Relaxed surfaces of PtAg2 (Cmcm)

Miller indices refer to the conventional cell with roughly a = 2.8 Å, b = 14.8 Å, c = 4.7 Å. A slab's termination, or an adsorbate's site, needn't be the most stable one. Unless it was free, the lattice is the bulk crystal's, which may come from another functional.

A (010) slab (8 Ag and 4 Pt atoms), relaxed in r2SCAN+rVV10:
12
Lattice="2.7971 0 0 0 4.692 0 0 0 27.6174" pbc="T T F"
Ag 0 1.173 7.313
Pt 1.399 3.519 8.016
Ag 1.399 1.173 9.732
Ag 0 3.519 10.491
Pt 0 1.173 12.158
Ag 1.399 3.519 12.978
Ag 1.399 1.173 14.639
Pt 0 3.519 15.459
Ag 0 1.173 17.126
Ag 1.399 3.519 17.885
Pt 1.399 1.173 19.601
Ag 0 3.519 20.304

A (001) slab (12 Ag and 6 Pt atoms), relaxed in r2SCAN+rVV10:
18
Lattice="2.7971 0 0 -1.3986 7.4176 0 0 0 26.1301" pbc="T T F"
Ag 1.399 0.749 7.209
Ag 0 3.308 7.16
Pt 1.399 5.73 7.259
Pt 0 1.69 9.505
Ag 1.399 4.126 9.55
Ag 0 6.603 9.577
Ag 1.399 0.814 11.873
Ag 0 3.291 11.883
Pt 1.399 5.742 11.917
Pt 0 1.676 14.213
Ag 1.399 4.127 14.247
Ag 0 6.604 14.257
Ag 1.399 0.815 16.553
Ag 0 3.292 16.58
Pt 1.399 5.728 16.625
Pt 0 1.688 18.871
Ag 0 6.669 18.921
Ag 1.399 4.109 18.97

A (130) slab (20 Ag and 10 Pt atoms), relaxed in r2SCAN+rVV10:
30
Lattice="4.692 0 0 0 8.522 0 0 0 24.9432" pbc="T T F"
Ag 1.173 5.632 7.218
Ag 1.173 8.456 7.291
Pt 1.173 2.738 7.454
Ag 3.519 4.201 7.789
Ag 3.519 1.324 7.886
Pt 3.519 6.986 8.001
Pt 1.173 1.43 9.747
Ag 1.173 4.297 9.678
Ag 1.173 7.119 9.693
Ag 3.519 0.014 10.415
Ag 3.519 2.869 10.364
Pt 3.519 5.666 10.394
Pt 1.173 0.071 12.13
Ag 1.173 2.902 12.111
Ag 1.173 5.76 12.1
Ag 3.519 1.489 12.832
Pt 3.519 4.32 12.813
Ag 3.519 7.153 12.843
Ag 1.173 4.377 14.528
Pt 1.173 7.246 14.549
Ag 1.173 1.521 14.58
Pt 3.519 2.961 15.196
Ag 3.519 0.094 15.265
Ag 3.519 5.794 15.25
Pt 1.173 5.926 16.942
Ag 1.173 3.066 17.057
Ag 1.173 0.189 17.154
Pt 3.519 1.653 17.489
Ag 3.519 4.457 17.653
Ag 3.519 7.281 17.725

A (021) slab (16 Ag and 8 Pt atoms), relaxed in r2SCAN+rVV10:
24
Lattice="2.7971 0 0 -1.3986 8.777 0 0 0 29.1434" pbc="T T F"
Ag 0 5.053 7.316
Ag 1.399 0.361 7.462
Pt 1.399 2.944 8.502
Pt 1.399 7.061 8.68
Ag 0 0.901 9.854
Ag 0 4.948 10.074
Ag 0 7.567 11.154
Ag 1.399 2.858 11.38
Pt 1.399 5.478 12.502
Pt 0 0.782 12.682
Ag 0 3.404 13.805
Ag 0 7.467 14.013
Ag 1.399 1.31 15.131
Ag 1.399 5.373 15.338
Pt 1.399 7.995 16.462
Pt 0 3.299 16.642
Ag 0 5.919 17.763
Ag 1.399 1.21 17.989
Ag 1.399 3.829 19.069
Ag 1.399 7.876 19.29
Pt 0 1.716 20.463
Pt 0 5.833 20.642
Ag 0 8.416 21.681
Ag 1.399 3.724 21.827
